Relaxed crystal structures

Mg6Pt5Zn (P2/m), relaxed in r2SCAN:
{"group": "P2/m", "cell": {"a": 4.63, "b": 5.918, "c": 6.949, "beta": 98.85}, "sites": [["Mg", "2i", 0, 0.2427, 0], ["Mg", "4o", 0.3075, 0.2478, 0.6533], ["Pt", "1d", 0.5, 0, 0], ["Pt", "2m", 0.1835, 0, 0.3253], ["Pt", "2n", 0.1871, 0.5, 0.3149], ["Zn", "1e", 0.5, 0.5, 0]]}

Mg7Pt9 (P4/mmm), relaxed in r2SCAN:
{"group": "P4/mmm", "cell": {"a": 5.824, "c": 7.27}, "sites": [["Pt", "1a", 0, 0, 0], ["Mg", "1b", 0, 0, 0.5], ["Mg", "1c", 0.5, 0.5, 0], ["Mg", "1d", 0.5, 0.5, 0.5], ["Mg", "2f", 0, 0.5, 0], ["Mg", "2e", 0, 0.5, 0.5], ["Pt", "8r", 0.2503, 0.2503, 0.2532]]}

Mg16Pt9 (F-43m), relaxed in r2SCAN:
{"group": "F-43m", "cell": {"a": 12.063}, "sites": [["Pt", "4a", 0, 0, 0], ["Mg", "24f", 0.2112, 0, 0], ["Mg", "24g", 0.5498, 0.25, 0.25], ["Mg", "16e", 0.3745, 0.3745, 0.3745], ["Pt", "16e", 0.1564, 0.1564, 0.1564], ["Pt", "16e", 0.5952, 0.5952, 0.5952]]}

Mg12Pt9Zn4 (F-43m), relaxed in r2SCAN:
{"group": "F-43m", "cell": {"a": 11.89}, "sites": [["Pt", "4a", 0, 0, 0], ["Mg", "24f", 0.2142, 0, 0], ["Mg", "24g", 0.546, 0.25, 0.25], ["Zn", "16e", 0.3754, 0.3754, 0.3754], ["Pt", "16e", 0.159, 0.159, 0.159], ["Pt", "16e", 0.5941, 0.5941, 0.5941]]}

Mg12Pt9Zn4 (R-3m), relaxed in r2SCAN:
{"group": "R-3m", "cell": {"a": 8.458, "c": 20.567}, "sites": [["Pt", "3a", 0, 0, 0], ["Mg", "18h", 0.8538, 0.1462, 0.0611], ["Mg", "18h", 0.138, 0.862, 0.1913], ["Zn", "3b", 0, 0, 0.5], ["Zn", "9e", 0.5, 0, 0], ["Pt", "6c", 0, 0, 0.2777], ["Pt", "18h", 0.2121, 0.7879, 0.073]]}

Mg6Pt5Zn2 (Fd-3m), no spin, relaxed in r2SCAN:
{"group": "Fd-3m", "origin": 2, "cell": {"a": 11.964}, "sites": [["Pt", "8a", 0.125, 0.125, 0.125], ["Mg", "48f", 0.3383, 0.125, 0.125], ["Zn", "16d", 0.5, 0.5, 0.5], ["Pt", "32e", 0.2843, 0.2843, 0.2843]]}

Mg3Pt2Zn (Fd-3m), no spin, relaxed in r2SCAN:
{"group": "Fd-3m", "origin": 2, "cell": {"a": 11.803}, "sites": [["Mg", "48f", 0.3283, 0.125, 0.125], ["Zn", "16d", 0.5, 0.5, 0.5], ["Pt", "32e", 0.2813, 0.2813, 0.2813]]}

Mg32Pt17 (P-4m2), relaxed in r2SCAN:
{"group": "P-4m2", "cell": {"a": 8.505, "c": 12.007}, "sites": [["Pt", "1a", 0, 0, 0], ["Mg", "2e", 0, 0, 0.2117], ["Mg", "4h", 0.2115, 0.2115, 0], ["Mg", "2f", 0.5, 0.5, 0.3007], ["Mg", "4i", 0.2996, 0.2996, 0.5], ["Mg", "2g", 0, 0.5, 0.0487], ["Mg", "2g", 0, 0.5, 0.4479], ["Mg", "8l", 0.201, 0.3014, 0.2516], ["Mg", "4j", 0.7477, 0, 0.3766], ["Mg", "4k", 0.2513, 0.5, 0.8728], ["Pt", "4j", 0.3146, 0, 0.157], ["Pt", "4k", 0.8078, 0.5, 0.6536], ["Pt", "4j", 0.1893, 0, 0.596], ["Pt", "4k", 0.6911, 0.5, 0.0948]]}

Mg30Pt17Zn2 (P-4m2), relaxed in r2SCAN:
{"group": "P-4m2", "cell": {"a": 8.462, "c": 11.998}, "sites": [["Pt", "1a", 0, 0, 0], ["Zn", "2e", 0, 0, 0.2121], ["Mg", "4h", 0.2123, 0.2123, 0], ["Mg", "2f", 0.5, 0.5, 0.2998], ["Mg", "4i", 0.2988, 0.2988, 0.5], ["Mg", "2g", 0, 0.5, 0.0476], ["Mg", "2g", 0, 0.5, 0.4497], ["Mg", "8l", 0.1974, 0.2997, 0.2498], ["Mg", "4j", 0.7511, 0, 0.3749], ["Mg", "4k", 0.2487, 0.5, 0.872], ["Pt", "4j", 0.3076, 0, 0.1564], ["Pt", "4k", 0.8088, 0.5, 0.6535], ["Pt", "4j", 0.1901, 0, 0.5955], ["Pt", "4k", 0.6903, 0.5, 0.0947]]}

Mg12Pt11Zn4 (R-3m), no spin, relaxed in r2SCAN:
{"group": "R-3m", "cell": {"a": 8.672, "c": 20.298}, "sites": [["Pt", "3a", 0, 0, 0], ["Pt", "6c", 0, 0, 0.1318], ["Mg", "18h", 0.8509, 0.1491, 0.0595], ["Mg", "18h", 0.1476, 0.8524, 0.1949], ["Zn", "3b", 0, 0, 0.5], ["Zn", "9e", 0.5, 0, 0], ["Pt", "6c", 0, 0, 0.2784], ["Pt", "18h", 0.2168, 0.7832, 0.071]]}

Mg12Pt10Zn3 (R3m), relaxed in r2SCAN:
{"group": "R3m", "cell": {"a": 8.376, "c": 20.921}, "sites": [["Pt", "3a", 0, 0, 0], ["Mg", "9b", 0.1507, 0.8493, 0.062], ["Mg", "9b", 0.8617, 0.1383, 0.9197], ["Mg", "9b", 0.1941, 0.8059, 0.3393], ["Mg", "9b", 0.4691, 0.5309, 0.4746], ["Pt", "3a", 0, 0, 0.3642], ["Zn", "9b", 0.5012, 0.4988, 0.8654], ["Pt", "3a", 0, 0, 0.1458], ["Pt", "9b", 0.2098, 0.7902, 0.9331], ["Pt", "3a", 0, 0, 0.5876], ["Pt", "9b", 0.7951, 0.2049, 0.7955]]}

Mg12Pt8Zn5 (R3m), relaxed in r2SCAN:
{"group": "R3m", "cell": {"a": 8.49, "c": 20.391}, "sites": [["Pt", "3a", 0, 0, 0], ["Mg", "9b", 0.148, 0.852, 0.0621], ["Mg", "9b", 0.8658, 0.1342, 0.9197], ["Mg", "9b", 0.1947, 0.8053, 0.3385], ["Mg", "9b", 0.4715, 0.5285, 0.4717], ["Zn", "3a", 0, 0, 0.3658], ["Zn", "9b", 0.4964, 0.5036, 0.8659], ["Pt", "3a", 0, 0, 0.1464], ["Pt", "9b", 0.2119, 0.7881, 0.9371], ["Zn", "3a", 0, 0, 0.564], ["Pt", "9b", 0.7923, 0.2077, 0.7951]]}

Mg24Pt16Zn9 (R3m), relaxed in r2SCAN:
{"group": "R3m", "cell": {"a": 8.407, "c": 40.94}, "sites": [["Pt", "3a", 0, 0, 0.0047], ["Mg", "9b", 0.8543, 0.1457, 0.0378], ["Mg", "9b", 0.1357, 0.8643, 0.9651], ["Mg", "9b", 0.4718, 0.5282, 0.0088], ["Mg", "9b", 0.8627, 0.1373, 0.9089], ["Zn", "3a", 0, 0, 0.6897], ["Zn", "9b", 0.5043, 0.4957, 0.9383], ["Pt", "3a", 0, 0, 0.0807], ["Pt", "9b", 0.7883, 0.2117, 0.9754], ["Zn", "3a", 0, 0, 0.288], ["Pt", "9b", 0.2084, 0.7916, 0.9028], ["Mg", "9b", 0.8629, 0.1371, 0.5349], ["Mg", "9b", 0.136, 0.864, 0.4679], ["Mg", "9b", 0.4689, 0.5311, 0.5091], ["Mg", "9b", 0.8642, 0.1358, 0.4102], ["Zn", "3a", 0, 0, 0.1885], ["Zn", "9b", 0.5, 0.5, 0.4397], ["Pt", "3a", 0, 0, 0.5782], ["Pt", "9b", 0.7921, 0.2079, 0.4749], ["Pt", "3a", 0, 0, 0.7981], ["Pt", "9b", 0.2075, 0.7925, 0.4034]]}

Mg24Pt16Zn9 (R3m), relaxed in PBEsol:
{"group": "R3m", "cell": {"a": 8.387, "c": 40.827}, "sites": [["Pt", "3a", 0, 0, 0.0047], ["Mg", "9b", 0.8539, 0.1461, 0.0377], ["Mg", "9b", 0.1359, 0.8641, 0.9649], ["Mg", "9b", 0.4709, 0.5291, 0.009], ["Mg", "9b", 0.8639, 0.1361, 0.9088], ["Zn", "3a", 0, 0, 0.6895], ["Zn", "9b", 0.5037, 0.4963, 0.9381], ["Pt", "3a", 0, 0, 0.0809], ["Pt", "9b", 0.7863, 0.2137, 0.975], ["Zn", "3a", 0, 0, 0.2886], ["Pt", "9b", 0.2109, 0.7891, 0.9028], ["Mg", "9b", 0.864, 0.136, 0.5346], ["Mg", "9b", 0.1349, 0.8651, 0.468], ["Mg", "9b", 0.4679, 0.5321, 0.5093], ["Mg", "9b", 0.8649, 0.1351, 0.4099], ["Zn", "3a", 0, 0, 0.1884], ["Zn", "9b", 0.5001, 0.4999, 0.4397], ["Pt", "3a", 0, 0, 0.579], ["Pt", "9b", 0.7895, 0.2105, 0.4746], ["Pt", "3a", 0, 0, 0.7973], ["Pt", "9b", 0.2101, 0.7899, 0.4037]]}

Mg24Pt15Zn10 (R3m), relaxed in r2SCAN:
{"group": "R3m", "cell": {"a": 8.437, "c": 40.764}, "sites": [["Pt", "3a", 0, 0, 0.0047], ["Mg", "9b", 0.8528, 0.1472, 0.0372], ["Mg", "9b", 0.1351, 0.8649, 0.9647], ["Mg", "9b", 0.4723, 0.5277, 0.0083], ["Mg", "9b", 0.8626, 0.1374, 0.9078], ["Zn", "3a", 0, 0, 0.6894], ["Zn", "9b", 0.5037, 0.4963, 0.9378], ["Pt", "3a", 0, 0, 0.0789], ["Pt", "9b", 0.7885, 0.2115, 0.9746], ["Zn", "3a", 0, 0, 0.2881], ["Pt", "9b", 0.2088, 0.7912, 0.9027], ["Mg", "9b", 0.8642, 0.1358, 0.5345], ["Mg", "9b", 0.1314, 0.8686, 0.4677], ["Mg", "9b", 0.4706, 0.5294, 0.5087], ["Mg", "9b", 0.8644, 0.1356, 0.4095], ["Zn", "3a", 0, 0, 0.1881], ["Zn", "9b", 0.5045, 0.4955, 0.4392], ["Pt", "3a", 0, 0, 0.5787], ["Pt", "9b", 0.7926, 0.2074, 0.4748], ["Zn", "3a", 0, 0, 0.7879], ["Pt", "9b", 0.207, 0.793, 0.4037]]}
